Relaxed structures from a DFT study of H at the Σ5 (210)[001] symmetric tilt grain boundary in fcc Cu

They can include metastable forms and reference structures, such as a clean host or a free molecule. Learned potentials proposed many of the starting structures, and made any amorphous part.

A bicrystal and its third vector (Cu180H), relaxed in r2SCAN:
181
Lattice="10.727 0 0 3.5757 7.9954 0.0002 0.0001 0.0006 24.6916" pbc="T T T"
Cu 2.682 3.901 0
Cu 6.257 3.901 0
Cu 9.833 3.901 0
Cu 4.471 7.9 0
Cu 8.045 7.899 0
Cu 11.62 7.9 0
Cu 4.469 2.356 1.133
Cu 8.045 2.356 1.133
Cu 11.62 2.356 1.133
Cu 6.257 6.354 1.133
Cu 9.832 6.353 1.133
Cu 13.408 6.354 1.133
Cu 2.681 0.769 1.67
Cu 6.256 0.768 1.671
Cu 9.832 0.768 1.67
Cu 4.469 4.766 1.67
Cu 8.044 4.766 1.671
Cu 11.62 4.766 1.671
Cu 2.681 3.201 2.561
Cu 6.257 3.201 2.561
Cu 9.832 3.202 2.56
Cu 4.469 7.2 2.56
Cu 8.045 7.2 2.559
Cu 11.62 7.2 2.559
Cu 0.892 1.562 3.402
Cu 4.469 1.562 3.403
Cu 8.045 1.562 3.402
Cu 2.681 5.56 3.4
Cu 6.257 5.56 3.4
Cu 9.832 5.56 3.402
Cu 4.469 3.98 4.153
Cu 8.044 3.98 4.155
Cu 11.619 3.98 4.154
Cu 6.257 7.978 4.153
Cu 9.832 7.977 4.154
Cu 13.407 7.978 4.153
Cu 2.68 2.381 4.965
Cu 6.258 2.38 4.966
Cu 9.832 2.381 4.966
Cu 4.468 6.38 4.962
Cu 8.044 6.38 4.962
Cu 11.621 6.379 4.963
Cu 0.893 0.777 5.78
Cu 4.468 0.776 5.781
Cu 8.044 0.777 5.781
Cu 2.681 4.774 5.776
Cu 6.255 4.774 5.776
Cu 9.832 4.774 5.78
Cu 4.468 3.176 6.552
Cu 8.044 3.178 6.557
Cu 11.619 3.179 6.557
Cu 6.254 7.176 6.553
Cu 9.833 7.175 6.556
Cu 13.408 7.178 6.554
Cu 2.68 1.575 7.372
Cu 6.256 1.572 7.373
Cu 9.831 1.575 7.371
Cu 4.468 5.573 7.366
Cu 8.04 5.573 7.363
Cu 11.623 5.574 7.363
Cu 2.686 3.973 8.173
Cu 6.25 3.972 8.173
Cu 9.832 3.976 8.181
Cu 4.468 7.974 8.181
Cu 8.042 7.968 8.178
Cu 11.621 7.971 8.183
Cu 4.468 2.391 8.937
Cu 8.041 2.392 8.939
Cu 11.622 2.394 8.939
Cu 6.25 6.391 8.933
Cu 9.831 6.387 8.933
Cu 13.412 6.394 8.935
Cu 6.25 0.747 9.776
Cu 2.684 0.75 9.775
Cu 9.832 0.753 9.782
Cu 4.468 4.752 9.772
Cu 8.029 4.756 9.756
Cu 11.633 4.758 9.756
Cu 9.832 3.177 10.634
Cu 2.684 3.188 10.658
Cu 6.251 3.184 10.66
Cu 4.47 7.182 10.667
Cu 8.039 7.182 10.664
Cu 11.622 7.182 10.666
Cu 0.903 1.591 11.209
Cu 4.466 1.596 11.21
Cu 8.032 1.589 11.209
Cu 2.683 5.598 11.209
Cu 6.254 5.594 11.209
Cu 9.83 5.608 11.195
Cu 2.681 0.049 12.345
Cu 6.25 0.042 12.345
Cu 9.833 0.063 12.345
Cu 4.466 4.047 12.345
Cu 7.985 4.03 12.344
Cu 11.677 4.033 12.346
H 9.832 4.205 12.347
Cu 0.904 1.595 13.482
Cu 4.467 1.6 13.48
Cu 8.033 1.593 13.482
Cu 2.683 5.602 13.481
Cu 6.255 5.598 13.481
Cu 9.831 5.613 13.495
Cu 2.684 3.192 14.032
Cu 6.251 3.188 14.031
Cu 4.47 7.186 14.023
Cu 8.039 7.186 14.026
Cu 11.622 7.186 14.025
Cu 9.832 3.181 14.057
Cu 2.684 0.754 14.916
Cu 6.25 0.751 14.914
Cu 9.832 0.757 14.908
Cu 4.468 4.756 14.917
Cu 8.029 4.76 14.934
Cu 11.633 4.762 14.934
Cu 4.467 2.395 15.753
Cu 8.041 2.396 15.751
Cu 11.622 2.398 15.752
Cu 6.25 6.395 15.757
Cu 9.831 6.392 15.757
Cu 13.413 6.398 15.756
Cu 2.687 3.977 16.517
Cu 6.25 3.975 16.517
Cu 9.832 3.979 16.51
Cu 4.468 7.978 16.509
Cu 8.042 7.971 16.513
Cu 11.621 7.974 16.508
Cu 2.681 1.578 17.319
Cu 6.256 1.575 17.317
Cu 9.832 1.579 17.319
Cu 4.468 5.577 17.325
Cu 8.04 5.577 17.327
Cu 11.623 5.578 17.327
Cu 4.469 3.179 18.139
Cu 8.044 3.181 18.133
Cu 11.62 3.183 18.134
Cu 6.254 7.18 18.137
Cu 9.833 7.178 18.135
Cu 13.408 7.181 18.136
Cu 0.893 0.78 18.91
Cu 4.468 0.778 18.909
Cu 8.044 0.779 18.91
Cu 2.682 4.777 18.914
Cu 6.255 4.777 18.914
Cu 9.832 4.777 18.91
Cu 2.68 2.383 19.726
Cu 6.258 2.382 19.725
Cu 9.832 2.383 19.725
Cu 4.468 6.382 19.728
Cu 8.044 6.382 19.728
Cu 11.621 6.381 19.728
Cu 4.469 3.982 20.538
Cu 8.045 3.982 20.536
Cu 11.62 3.982 20.537
Cu 6.257 7.98 20.538
Cu 9.832 7.979 20.536
Cu 13.408 7.98 20.537
Cu 0.893 1.564 21.289
Cu 4.469 1.563 21.288
Cu 8.046 1.563 21.289
Cu 2.682 5.561 21.291
Cu 6.257 5.561 21.291
Cu 9.833 5.561 21.289
Cu 2.681 3.202 22.13
Cu 6.258 3.203 22.13
Cu 9.833 3.204 22.13
Cu 4.469 7.201 22.131
Cu 8.045 7.201 22.132
Cu 11.62 7.201 22.131
Cu 2.682 0.77 23.021
Cu 6.257 0.77 23.02
Cu 9.832 0.77 23.021
Cu 4.469 4.767 23.021
Cu 8.045 4.767 23.02
Cu 11.62 4.767 23.02
Cu 4.469 2.357 23.558
Cu 8.045 2.357 23.558
Cu 11.62 2.358 23.558
Cu 6.257 6.355 23.558
Cu 9.832 6.354 23.558
Cu 13.408 6.355 23.558

A bicrystal and its third vector (Cu60H), relaxed in r2SCAN:
61
Lattice="5.3635 -3.9977 0.0001 1.7878 3.9977 -0.0001 0.0001 -0.0008 24.7742" pbc="T T T"
Cu 0.888 -0.083 0
Cu 4.463 -0.082 0.001
Cu 2.677 -1.633 1.135
Cu 6.253 -1.632 1.134
Cu 4.464 -3.221 1.676
Cu 2.676 0.775 1.676
Cu 4.466 -0.785 2.563
Cu 2.678 3.21 2.565
Cu 0.891 1.572 3.404
Cu 4.467 1.573 3.407
Cu 2.68 -0.007 4.163
Cu 6.255 -0.007 4.163
Cu 4.468 -1.604 4.968
Cu 2.681 2.395 4.973
Cu 0.894 0.792 5.784
Cu 4.469 0.792 5.789
Cu 2.685 -0.805 6.569
Cu 6.256 -0.804 6.565
Cu 4.473 -2.402 7.376
Cu 2.682 1.595 7.379
Cu 0.895 -0.004 8.178
Cu 4.473 -0.002 8.191
Cu 2.683 -1.588 8.96
Cu 6.262 -1.579 8.957
Cu 4.485 -3.218 9.781
Cu 2.674 0.774 9.772
Cu 4.476 -0.802 10.655
Cu 2.683 3.204 10.673
Cu 0.909 1.612 11.242
Cu 4.463 1.619 11.229
Cu 2.626 0.04 12.387
Cu 6.328 0.062 12.387
H 4.477 0.242 12.388
Cu 0.909 1.612 13.533
Cu 4.464 1.619 13.545
Cu 4.476 -0.802 14.119
Cu 2.684 3.204 14.102
Cu 4.485 -3.218 14.994
Cu 2.674 0.774 15.003
Cu 2.683 -1.588 15.815
Cu 6.262 -1.579 15.818
Cu 0.895 -0.005 16.597
Cu 4.474 -0.002 16.584
Cu 4.473 -2.402 17.399
Cu 2.682 1.595 17.395
Cu 2.685 -0.805 18.206
Cu 6.256 -0.804 18.21
Cu 0.895 0.792 18.991
Cu 4.469 0.792 18.985
Cu 4.468 -1.604 19.807
Cu 2.682 2.394 19.802
Cu 2.68 -0.008 20.612
Cu 6.255 -0.007 20.613
Cu 0.891 1.572 21.37
Cu 4.467 1.572 21.368
Cu 4.466 -0.786 22.212
Cu 2.678 3.21 22.21
Cu 4.465 -3.222 23.099
Cu 2.677 0.774 23.099
Cu 2.677 -1.634 23.64
Cu 6.253 -1.633 23.641

A bicrystal and its third vector (Cu30H), relaxed in r2SCAN:
31
Lattice="3.5757 0 0 -1.7878 3.9977 0.0011 0 0.0066 24.8743" pbc="T T T"
Cu -0.895 3.911 0
Cu 0.892 2.358 1.134
Cu 2.68 0.77 1.681
Cu -0.895 3.207 2.567
Cu 0.892 1.569 3.408
Cu 0.892 3.986 4.171
Cu -0.895 2.392 4.976
Cu 0.892 0.789 5.791
Cu 0.892 3.189 6.579
Cu 2.68 1.592 7.383
Cu -0.896 3.992 8.19
Cu 0.892 2.407 8.978
Cu 2.68 0.772 9.782
Cu -0.896 3.189 10.655
Cu 0.892 1.615 11.265
Cu 2.68 0.022 12.437
H 0.892 0.277 12.444
Cu 0.892 1.622 13.61
Cu -0.896 3.198 14.22
Cu 2.68 0.781 15.095
Cu 0.892 2.416 15.898
Cu -0.896 4.001 16.688
Cu 2.68 1.602 17.492
Cu 0.892 3.198 18.296
Cu 0.892 0.799 19.084
Cu -0.896 2.403 19.899
Cu 0.892 3.997 20.704
Cu 0.892 1.58 21.467
Cu -0.895 3.218 22.308
Cu 2.68 0.782 23.193
Cu 0.892 2.37 23.741
